Relaxed structures from a DFT study of these cases:
- N on Si's site with added H near the interface of SiO2 on Si(001)
- N on Si's site near the interface of SiO2 on Si(001)

They can include metastable forms and reference structures, such as a clean host or a free molecule. Learned potentials proposed many of the starting structures, and made any amorphous part.

A periodic cell (H7NO86Si165), relaxed in r2SCAN:
259
Lattice="12.1738 0 0 0 12.1738 0 -0.3008 0.1299 29.8115" pbc="T T T"
O 0.984 8.314 0.009
O 5.991 6.057 0.111
Si 9.374 11.24 0.104
O 3.834 1.371 0.226
Si 2.48 8.941 0.406
Si 2.281 0.911 0.547
O 10.432 10.083 0.484
Si 4.5 5.54 0.642
Si 11.742 7.666 0.636
Si 7.132 10.551 0.633
Si 5.313 1.904 0.711
Si 11.925 3.894 0.747
Si 7.479 6.604 0.68
Si 9.576 3.272 0.903
O 9.884 0.299 1.006
Si 2.342 10.966 1.693
Si 3.535 7.327 1.831
Si 6.133 0.06 1.939
Si 7.22 8.575 1.943
Si 10.92 9.419 1.927
Si 1.131 2.414 1.962
Si 8.426 4.949 2.048
Si 12.113 5.857 1.993
Si 4.836 3.722 2.078
Si 9.674 1.377 2.224
Si 0.53 10.395 3.172
Si 4.195 11.535 3.164
Si 2.937 3.118 3.328
Si 1.78 6.622 3.268
Si 5.343 7.989 3.255
Si 9.056 9.076 3.344
Si 7.824 0.666 3.45
Si 6.656 4.262 3.428
Si 10.259 5.535 3.4
Si 11.595 1.757 3.459
Si 3.562 1.195 4.578
Si 1.138 8.527 4.556
Si 10.886 3.654 4.705
Si 2.375 4.896 4.734
Si 6.007 6.158 4.661
Si 4.774 9.778 4.654
Si 8.456 10.94 4.692
Si -0.038 12.081 4.734
Si 7.217 2.454 4.809
Si 9.661 7.323 4.776
Si 1.791 0.577 6.027
Si 5.346 1.791 6.046
Si 11.533 7.948 6.034
Si 2.944 9.128 5.99
Si 6.618 10.338 6.048
Si 9.077 3.05 6.099
Si 0.529 4.281 6.059
Si 4.213 5.5 6.054
Si 7.812 6.716 6.086
Si 10.275 11.533 6.069
Si 9.679 1.206 7.422
Si 1.145 2.42 7.372
Si 4.791 3.642 7.392
Si 8.444 4.883 7.437
Si -0.066 6.111 7.408
Si 3.58 7.324 7.398
Si 10.885 9.727 7.439
Si 2.365 10.935 7.398
Si 5.988 12.15 7.426
Si 7.231 8.531 7.461
Si 2.966 3.022 8.732
Si 7.836 0.606 8.763
Si 11.505 1.837 8.769
Si 6.612 4.24 8.774
Si 10.282 5.51 8.782
Si 1.763 6.696 8.764
Si 5.394 7.912 8.8
Si 9.079 9.108 8.836
Si 0.533 10.37 8.769
Si 4.164 11.508 8.799
Si 3.557 1.202 10.112
Si 7.253 2.436 10.137
Si 10.91 3.683 10.132
Si 2.39 4.842 10.092
Si 6.017 6.069 10.147
Si 1.122 8.525 10.102
Si 8.431 10.966 10.141
Si -0.085 12.193 10.134
Si 9.694 7.269 10.227
Si 4.748 9.69 10.201
Si 5.403 1.802 11.446
Si 1.739 0.594 11.498
Si 9.082 3.097 11.497
Si 0.61 4.232 11.485
Si 4.191 5.42 11.493
Si 2.882 9.036 11.547
Si 6.59 10.36 11.496
Si 10.257 11.594 11.491
Si 7.827 6.663 11.551
Si 11.573 7.886 11.564
Si 9.687 1.285 12.847
Si 4.864 3.607 12.836
Si 7.098 8.504 12.829
Si 10.814 9.739 12.822
Si 2.272 10.909 12.832
Si 5.97 12.195 12.849
Si 1.19 2.428 12.892
Si 0.236 6.058 12.902
Si 3.382 7.12 12.896
Si 8.546 4.887 12.958
N 1.913 6.322 13.874
Si 8.932 9.167 14.146
Si 7.81 0.742 14.159
Si 3.057 3.048 14.233
Si 5.226 7.928 14.201
Si 0.435 10.339 14.193
Si 4.091 11.564 14.155
Si 11.489 1.921 14.251
Si 6.622 4.234 14.292
Si 10.499 5.592 14.253
H 1.568 7.151 14.535
Si 2.394 5.07 15.271
Si 8.323 11.059 15.431
Si 5.963 6.159 15.508
Si 9.744 7.445 15.51
Si 12.012 12.174 15.474
Si 3.552 1.161 15.627
Si 4.663 9.774 15.583
Si 10.909 3.738 15.663
Si 0.933 8.634 15.71
Si 7.143 2.382 15.754
Si 7.934 6.598 16.663
Si 1.734 0.192 16.824
Si 0.677 4.473 16.82
Si 6.382 10.914 16.755
Si 10.177 11.501 16.774
Si 8.867 3.558 16.899
Si 4.114 5.726 16.86
Si 2.71 9.467 16.911
Si 5.509 1.05 16.985
Si 11.185 8.613 17.018
O 8.249 5.061 17.139
O 10.538 10.05 17.45
O 2.389 10.991 17.429
H 4.287 4.395 17.521
O 0.39 5.885 17.572
H 9.879 0.306 17.855
O 7.833 7.635 17.919
O 1.277 3.515 18.011
O 1.183 0.93 18.168
O 6.848 10.17 18.159
O 3.005 8.555 18.267
O 9.213 3.118 18.441
O 11.298 7.909 18.493
Si 4.064 7.375 18.633
Si 11.69 6.391 18.835
Si 6.995 8.69 18.804
O 10.364 5.484 18.924
O 5.504 8.074 18.918
Si 1.613 2.251 18.973
Si 4.616 1.364 19.194
O 3.215 2.221 19.235
Si 9.634 4.204 19.58
O 4.34 12.048 19.813
O 3.687 6.728 20.102
O 5.647 2.155 20.166
O 0.396 6.306 20.17
O 7.79 8.845 20.2
O 0.768 2.211 20.357
O 8.364 4.731 20.393
O 10.69 3.502 20.541
H 2.128 11.051 20.579
O 6.037 5.748 20.787
H 2.353 8.018 21.045
Si 3.458 11.426 21.049
O 10.621 0.931 21.087
O 8.022 1.496 21.061
O 8.744 11.169 21.101
Si 11.531 2.288 21.15
Si 4.672 6.39 21.369
Si 6.569 2.049 21.491
Si 7.246 4.964 21.511
Si 8.116 9.733 21.514
Si 9.146 0.47 21.613
Si 0.52 6.938 21.649
O 1.685 8.053 21.737
O 4.195 10.135 21.689
O 11.294 7.63 22.048
O 6.738 3.54 22.097
O 3.342 0.389 22.201
O 5.045 7.739 22.169
O 3.977 5.282 22.317
O 6.719 9.868 22.309
O 9.186 9.048 22.495
O 5.872 1.094 22.613
O 0.788 5.684 22.635
Si 5.234 9.292 22.58
O 11.784 2.688 22.699
O 7.756 5.862 22.761
O 3.92 2.713 23.147
O 9.07 0.547 23.232
Si 4.349 1.162 23.195
O 9.955 4.59 23.198
Si 10.373 8.242 23.21
Si 3.874 4.257 23.567
Si 10.997 3.532 23.839
Si 8.934 5.664 23.855
O 9.71 7.056 24.104
Si 1.079 5.314 24.171
O 11.277 9.151 24.209
O 4.994 9.443 24.186
O 2.453 4.496 24.286
O 11.324 0.252 24.449
Si 9.869 0.94 24.571
O 4.261 0.478 24.671
O 10.106 2.529 24.738
O -0.099 4.345 24.731
O 5.045 4.535 24.66
O 1.162 6.674 25.024
O 1.717 12.001 24.957
O 4.803 7.066 25.126
O 8.372 5.113 25.258
Si 5.441 8.517 25.443
O 7.068 8.493 25.601
Si 0.239 12.161 25.599
Si 3.107 0.114 25.751
Si 4.944 5.631 25.848
Si 11.185 9.378 25.82
O 9.081 0.434 25.869
O 9.595 9.425 26.099
O -0.234 10.751 26.281
Si 1.13 7.381 26.474
O 2.269 8.533 26.503
O 0.33 1.313 26.569
O 11.872 8.137 26.623
Si 8.079 9.263 26.618
O 2.927 1.403 26.728
Si 7.743 5.08 26.739
O 6.275 5.752 26.747
O 3.329 11.015 26.722
O 3.676 5.254 26.757
O 7.465 10.752 26.809
O 4.829 8.982 26.875
O 7.454 3.561 27.193
Si 8.299 12.093 27.166
Si 3.334 9.489 27.252
Si 1.573 1.927 27.458
O 1.756 3.55 27.618
O 1.392 6.213 27.589
O 7.297 1.038 27.741
O 8.733 5.88 27.749
Si 2.483 5.009 27.808
O 8.175 8.472 28.025
Si 7.3 2.511 28.404
O 9.338 11.72 28.351
Si 8.746 7.149 28.789
O 3.029 9.388 28.844
O 1.294 1.207 28.887
H -0.148 4.26 29.15
H 6.034 10.464 29.207
O 5.913 2.588 29.253
O 8.579 2.793 29.347
O 3.173 5.154 29.271
O 10.278 7.414 29.322

A periodic cell (H7NO86Si165), relaxed in r2SCAN:
259
Lattice="12.1738 0 0 0 12.1738 0 -0.3008 0.1299 29.8115" pbc="T T T"
O 0.96 8.341 0.006
O 5.971 6.09 0.105
Si 9.358 11.27 0.11
O 3.804 1.413 0.213
Si 2.456 8.964 0.405
Si 2.255 0.942 0.542
O 10.414 10.108 0.479
Si 4.483 5.569 0.639
Si 11.72 7.694 0.637
Si 7.114 10.587 0.631
Si 5.285 1.944 0.696
Si 11.903 3.931 0.731
Si 7.46 6.632 0.677
Si 9.555 3.303 0.895
O 9.879 0.325 1.011
Si 2.32 11.001 1.681
Si 3.517 7.358 1.825
Si 6.111 0.102 1.923
Si 1.109 2.457 1.95
Si 7.207 8.61 1.934
Si 10.903 9.452 1.925
Si 8.411 4.983 2.042
Si 12.096 5.887 1.989
Si 4.822 3.757 2.072
Si 9.658 1.414 2.219
Si 4.171 11.584 3.146
Si 5.326 8.03 3.241
Si 0.511 10.44 3.165
Si 2.915 3.167 3.312
Si 1.762 6.663 3.261
Si 9.039 9.12 3.34
Si 7.8 0.712 3.435
Si 6.641 4.304 3.417
Si 10.243 5.576 3.395
Si 11.573 1.811 3.454
Si 1.122 8.573 4.545
Si 3.542 1.249 4.558
Si 5.994 6.202 4.647
Si 4.75 9.827 4.626
Si 10.864 3.704 4.71
Si 2.361 4.941 4.724
Si 8.438 10.991 4.681
Si 12.12 12.136 4.722
Si 7.204 2.503 4.795
Si 9.648 7.367 4.768
Si 1.776 0.642 6.01
Si 5.328 1.859 6.02
Si 4.2 5.555 6.039
Si 11.52 7.999 6.024
Si 2.93 9.182 5.972
Si 6.587 10.389 6.017
Si 9.049 3.103 6.104
Si 0.516 4.334 6.051
Si 7.799 6.757 6.072
Si 10.258 11.602 6.057
Si 5.981 0.046 7.378
Si 9.678 1.274 7.431
Si 1.144 2.483 7.37
Si 4.779 3.705 7.379
Si 8.41 4.932 7.45
Si 12.095 6.162 7.398
Si 3.563 7.378 7.38
Si 7.191 8.578 7.418
Si 10.87 9.792 7.412
Si 2.358 11.002 7.367
Si 7.814 0.663 8.738
Si 2.964 3.101 8.729
Si 1.749 6.755 8.749
Si 0.524 10.449 8.733
Si 4.167 11.598 8.745
Si 11.511 1.926 8.782
Si 6.565 4.309 8.799
Si 10.27 5.55 8.768
Si 5.377 7.949 8.786
Si 9.033 9.176 8.764
Si -0.068 0.096 10.12
Si 3.582 1.279 10.086
Si 7.242 2.485 10.12
Si 2.381 4.914 10.1
Si 9.608 7.336 10.127
Si 1.103 8.603 10.053
Si 4.772 9.786 10.112
Si 8.418 11.016 10.102
Si 10.945 3.773 10.18
Si 5.922 6.118 10.208
Si 11.456 7.989 11.412
Si 2.918 9.17 11.417
Si 10.246 11.667 11.437
Si 1.762 0.728 11.47
Si 5.413 1.858 11.457
Si 9.084 3.124 11.467
Si 7.801 6.688 11.515
Si 6.593 10.391 11.465
Si 0.643 4.408 11.569
Si 4.067 5.518 11.623
Si 10.783 9.805 12.735
Si 2.323 11.007 12.727
Si 9.696 1.319 12.826
Si 7.065 8.507 12.796
Si 6.016 12.222 12.838
Si 1.238 2.535 12.921
Si 4.838 3.63 12.888
Si 8.54 4.897 12.907
Si 0.192 6.374 12.858
Si 3.178 7.372 12.92
N 1.544 7.215 13.718
Si 0.482 10.374 14.029
Si 10.512 5.575 14.142
Si 8.925 9.176 14.077
Si 4.167 11.471 14.106
Si 7.869 0.72 14.184
Si 11.527 1.936 14.201
Si 5.199 7.873 14.178
Si 3.139 2.86 14.345
Si 6.659 4.216 14.281
Si 1.173 8.362 15.085
H 2.393 5.764 15.187
Si 9.694 7.382 15.363
Si -0.075 12.192 15.414
Si 5.978 6.111 15.507
Si 4.83 9.734 15.542
Si 8.41 11.02 15.456
Si 10.982 3.76 15.607
Si 3.624 0.927 15.667
Si 7.199 2.373 15.762
Si 2.752 4.524 15.917
Si 7.956 6.592 16.642
Si 11.424 8.299 16.608
Si 2.851 9.101 16.6
Si 10.383 11.302 16.691
Si 6.481 10.898 16.794
Si 1.788 12.053 16.824
Si 8.946 3.573 16.875
Si 5.578 1.007 17.012
Si 0.749 4.081 16.991
O 11.037 9.831 16.997
O 8.33 5.075 17.133
O 2.103 10.469 17.099
Si 4.553 5.334 17.202
O 0.644 5.469 17.82
H 5.298 4.271 17.934
O 7.851 7.613 17.912
O 3.063 8.143 17.932
H 10.15 12.006 17.981
O 0.836 2.881 18.088
O 11.604 7.693 18.11
O 6.915 10.146 18.2
O 1.442 0.383 18.342
O 9.318 3.129 18.409
Si 4.185 7.182 18.629
Si 11.858 6.28 18.82
Si 7.021 8.653 18.822
O 5.51 8.085 18.922
O 10.459 5.497 19.005
Si 1.57 1.823 19.056
Si 4.601 1.31 19.197
O 3.166 2.127 19.203
Si 9.752 4.165 19.59
O 4.331 11.983 19.802
O 3.733 6.715 20.142
O 5.578 2.128 20.204
O 0.476 6.459 20.192
O 7.802 8.773 20.232
O 8.468 4.638 20.431
O 0.79 1.807 20.475
O 10.847 3.403 20.473
H 2.134 10.981 20.602
O 6.107 5.729 20.775
O 7.969 1.437 21.05
O 10.554 0.858 21.125
O 8.707 11.116 21.116
Si 3.465 11.367 21.058
Si 11.546 2.144 21.18
H 2.445 8.032 21.194
Si 4.735 6.347 21.386
Si 6.538 2.027 21.503
Si 7.311 4.926 21.501
Si 8.107 9.676 21.542
Si 9.08 0.418 21.638
Si 0.568 6.988 21.703
O 4.201 10.072 21.686
O 1.777 8.043 21.887
O 6.753 3.52 22.087
O 11.348 7.702 22.075
O 3.358 0.342 22.197
O 5.091 7.686 22.208
O 4.042 5.222 22.31
O 6.715 9.829 22.337
O 9.18 9.016 22.533
O 5.861 1.09 22.649
O 0.757 5.679 22.64
Si 5.235 9.246 22.601
O 11.78 2.61 22.713
O 7.803 5.835 22.75
Si 4.331 1.135 23.209
O 3.881 2.68 23.174
O 9.985 4.561 23.19
Si 10.394 8.246 23.241
O 9.002 0.519 23.254
Si 3.884 4.231 23.579
Si 11.007 3.486 23.837
Si 8.974 5.641 23.853
O 9.764 7.024 24.108
Si 1.067 5.303 24.173
O 11.27 9.169 24.249
O 4.968 9.42 24.197
O 2.466 4.531 24.279
O 11.271 0.219 24.468
Si 9.822 0.922 24.58
O 4.231 0.447 24.679
O 10.084 2.509 24.731
O -0.078 4.289 24.723
O 5.048 4.5 24.68
O 1.103 6.66 25.034
O 1.677 11.995 24.962
O 4.796 7.043 25.13
O 8.395 5.107 25.256
Si 5.422 8.498 25.455
O 7.049 8.494 25.608
Si 0.202 12.16 25.612
Si 3.07 12.275 25.756
O 9.027 0.447 25.882
Si 4.943 5.61 25.857
Si 11.165 9.388 25.859
O 9.571 9.433 26.118
O -0.257 10.76 26.326
Si 1.103 7.376 26.48
O 2.248 8.521 26.492
O 0.299 1.327 26.562
Si 8.052 9.269 26.628
O 2.895 1.394 26.726
Si 7.753 5.077 26.733
O 6.282 5.744 26.741
O 11.852 8.14 26.652
O 3.299 11.003 26.721
O 3.675 5.243 26.768
O 7.432 10.755 26.824
O 4.804 8.966 26.881
O 7.462 3.555 27.177
Si 3.309 9.478 27.249
Si 8.256 12.101 27.182
Si 1.545 1.933 27.453
O 1.743 3.553 27.614
O 1.381 6.211 27.591
O 8.73 5.885 27.75
O 7.253 1.043 27.762
Si 2.473 5.009 27.812
O 8.145 8.475 28.032
Si 7.275 2.527 28.401
O 9.313 11.743 28.354
Si 8.729 7.157 28.791
O 3.003 9.389 28.838
O 1.26 1.219 28.883
H -0.17 4.304 29.135
O 5.879 2.633 29.235
H 6.023 10.499 29.201
O 3.156 5.164 29.276
O 10.258 7.436 29.323
O 8.547 2.809 29.351

A periodic cell (H7NO86Si165, charge +1, net moment 1 μB), relaxed in r2SCAN:
259
Lattice="12.1738 0 0 0 12.1738 0 -0.3008 0.1299 29.8115" pbc="T T T"
O 0.977 8.325 0.011
O 5.981 6.067 0.11
Si 9.365 11.254 0.103
O 3.817 1.385 0.226
Si 2.472 8.951 0.409
Si 2.264 0.924 0.542
O 10.414 10.085 0.475
Si 4.493 5.548 0.644
Si 11.736 7.677 0.637
Si 7.119 10.566 0.624
Si 5.298 1.916 0.703
Si 11.91 3.904 0.738
Si 7.471 6.613 0.672
Si 9.562 3.277 0.897
O 9.881 0.296 1.026
Si 2.326 10.981 1.688
Si 3.523 7.336 1.829
Si 6.117 0.072 1.931
Si 7.208 8.588 1.931
Si 10.906 9.432 1.921
Si 1.112 2.427 1.958
Si 8.413 4.957 2.041
Si 12.101 5.865 1.99
Si 4.825 3.731 2.077
Si 9.659 1.389 2.227
Si 5.33 8.003 3.243
Si 0.512 10.415 3.166
Si 4.177 11.553 3.156
Si 2.919 3.132 3.32
Si 1.765 6.635 3.262
Si 9.04 9.091 3.336
Si 7.803 0.681 3.446
Si 6.642 4.275 3.422
Si 10.245 5.547 3.393
Si 11.576 1.778 3.463
Si 1.118 8.543 4.543
Si 3.541 1.211 4.571
Si 5.987 6.173 4.649
Si 4.754 9.792 4.639
Si 10.862 3.673 4.71
Si 2.356 4.909 4.727
Si 8.438 10.955 4.684
Si 12.118 12.1 4.732
Si 7.195 2.469 4.804
Si 9.642 7.334 4.764
Si 1.772 0.599 6.026
Si 5.321 1.814 6.038
Si 4.192 5.52 6.042
Si 11.513 7.962 6.019
Si 2.924 9.146 5.974
Si 6.596 10.35 6.032
Si 9.046 3.069 6.102
Si 0.511 4.298 6.055
Si 7.792 6.727 6.071
Si 10.255 11.554 6.064
Si 9.659 1.228 7.421
Si 1.129 2.444 7.376
Si 4.762 3.667 7.385
Si 8.399 4.902 7.441
Si 12.085 6.128 7.397
Si 3.553 7.343 7.381
Si 7.206 8.538 7.44
Si 10.863 9.739 7.423
Si 2.345 10.951 7.386
Si 5.968 12.167 7.401
Si 7.807 0.618 8.745
Si 2.946 3.06 8.74
Si 11.488 1.864 8.77
Si 6.557 4.272 8.789
Si 10.253 5.517 8.761
Si 1.738 6.719 8.752
Si 5.369 7.923 8.78
Si 9.051 9.117 8.809
Si 0.512 10.379 8.753
Si 4.148 11.535 8.774
Si 3.55 1.228 10.092
Si 7.215 2.446 10.112
Si 10.89 3.716 10.137
Si 2.356 4.883 10.103
Si 1.096 8.538 10.096
Si 8.409 10.971 10.114
Si 12.069 12.204 10.11
Si 5.929 6.098 10.179
Si 9.649 7.271 10.191
Si 4.749 9.716 10.158
Si 5.383 1.823 11.447
Si 1.722 0.632 11.454
Si 9.044 3.089 11.461
Si 0.586 4.306 11.511
Si 7.785 6.664 11.521
Si 11.516 7.891 11.528
Si 2.886 9.088 11.494
Si 6.577 10.37 11.478
Si 10.233 11.602 11.458
Si 4.081 5.497 11.584
Si 9.655 1.28 12.809
Si 1.163 2.455 12.848
Si 4.809 3.627 12.835
Si 7.094 8.506 12.802
Si 10.786 9.739 12.774
Si 2.312 10.958 12.759
Si 5.986 12.208 12.84
Si 8.454 4.856 12.906
Si 0.158 6.125 12.971
Si 3.286 7.287 12.995
N 1.716 6.798 14.109
Si 8.927 9.149 14.124
Si 0.497 10.258 14.055
Si 4.115 11.571 14.132
Si 7.83 0.716 14.176
Si 11.475 1.884 14.179
Si 3.014 3.042 14.223
Si 10.398 5.491 14.187
Si 5.241 7.942 14.2
Si 6.577 4.203 14.285
Si 1.828 5.008 14.872
Si 1.189 8.307 15.298
Si 9.676 7.341 15.422
Si -0.106 12.135 15.374
Si 5.959 6.143 15.49
Si 8.382 11.029 15.455
Si 10.813 3.659 15.628
Si 4.787 9.805 15.562
Si 3.549 1.11 15.654
Si 7.109 2.358 15.752
H 3.007 5.729 16.366
Si 7.908 6.576 16.684
Si 11.361 8.3 16.716
Si 2.845 9.242 16.728
Si 10.348 11.323 16.691
Si 0.6 4.289 16.78
Si 6.46 10.934 16.797
Si 1.737 12.199 16.779
Si 8.807 3.526 16.91
Si 5.512 1.032 17.006
O 10.973 9.843 17.012
Si 4.361 5.693 17.118
O 2.121 10.644 17.133
O 8.21 5.04 17.163
H 4.427 4.309 17.655
O 0.538 5.636 17.67
O 1.238 3.169 17.78
O 7.773 7.614 17.931
H 10.139 12.061 17.964
O 3.058 8.405 18.133
O 1.338 0.621 18.245
O 6.932 10.188 18.193
O 11.496 7.771 18.252
O 9.2 3.101 18.441
Si 11.77 6.292 18.813
Si 4.17 7.385 18.752
Si 1.621 2.061 18.914
O 10.387 5.468 18.874
Si 7.045 8.715 18.862
O 5.523 8.21 19.075
Si 4.614 1.331 19.212
O 3.211 2.186 19.212
Si 9.642 4.203 19.562
O 4.322 12.007 19.803
O 5.632 2.129 20.184
O 0.387 6.314 20.193
O 3.701 6.802 20.208
O 7.9 8.832 20.219
O 0.739 2.14 20.266
O 8.382 4.755 20.374
O 10.715 3.506 20.505
H 2.13 11.026 20.623
O 6.05 5.769 20.797
O 10.615 0.934 21.074
O 8.021 1.489 21.056
Si 11.537 2.277 21.117
H 2.4 7.979 21.135
O 8.772 11.168 21.095
Si 3.464 11.407 21.077
Si 4.71 6.405 21.447
Si 6.575 2.047 21.5
Si 7.269 4.975 21.505
Si 8.158 9.739 21.543
Si 9.15 0.471 21.615
Si 0.516 6.961 21.67
O 1.653 8.102 21.73
O 4.205 10.122 21.719
O 6.755 3.549 22.073
O 11.284 7.64 22.059
O 3.372 0.399 22.198
O 5.099 7.74 22.249
O 6.736 9.884 22.286
O 4.011 5.28 22.358
O 5.891 1.106 22.637
O 0.817 5.707 22.644
O 9.203 9.08 22.561
Si 5.265 9.307 22.616
O 11.815 2.699 22.655
O 7.781 5.865 22.756
O 9.074 0.54 23.23
Si 4.365 1.165 23.215
O 3.93 2.715 23.176
O 9.975 4.594 23.181
Si 10.389 8.247 23.248
Si 3.891 4.255 23.608
Si 11.021 3.53 23.808
Si 8.954 5.659 23.858
O 9.726 7.05 24.123
Si 1.092 5.324 24.183
O 11.313 9.14 24.238
O 5.034 9.475 24.217
O 2.467 4.511 24.309
O 11.331 0.24 24.444
Si 9.881 0.937 24.566
O 4.271 0.47 24.681
O 10.129 2.526 24.7
O -0.083 4.336 24.711
O 5.062 4.536 24.695
O 1.15 6.679 25.042
O 1.727 12.001 24.958
O 4.815 7.08 25.134
O 8.38 5.101 25.253
Si 5.461 8.526 25.467
O 7.088 8.494 25.615
Si 0.248 12.166 25.598
Si 3.113 0.112 25.761
Si 11.204 9.386 25.847
O 9.089 0.454 25.87
Si 4.957 5.65 25.869
O 9.611 9.435 26.107
O -0.22 10.764 26.299
Si 1.137 7.387 26.492
O 2.287 8.528 26.508
O 0.335 1.328 26.555
Si 8.095 9.275 26.626
O 2.931 1.403 26.734
Si 7.755 5.089 26.738
O 11.886 8.15 26.658
O 3.336 11.014 26.729
O 3.687 5.279 26.776
O 6.293 5.777 26.756
O 7.478 10.764 26.803
O 4.844 8.986 26.897
O 7.453 3.575 27.196
Si 8.299 12.111 27.162
Si 3.344 9.49 27.263
Si 1.574 1.936 27.452
O 1.763 3.558 27.609
O 1.395 6.217 27.604
O 7.283 1.05 27.726
O 8.749 5.893 27.74
Si 2.486 5.014 27.815
O 8.185 8.49 28.037
Si 7.288 2.518 28.398
O 9.333 11.749 28.355
Si 8.748 7.157 28.787
O 1.28 1.222 28.882
O 3.028 9.394 28.852
H -0.158 4.269 29.142
O 5.898 2.596 29.245
H 6.022 10.481 29.198
O 8.564 2.787 29.348
O 3.166 5.148 29.283
O 10.277 7.418 29.326
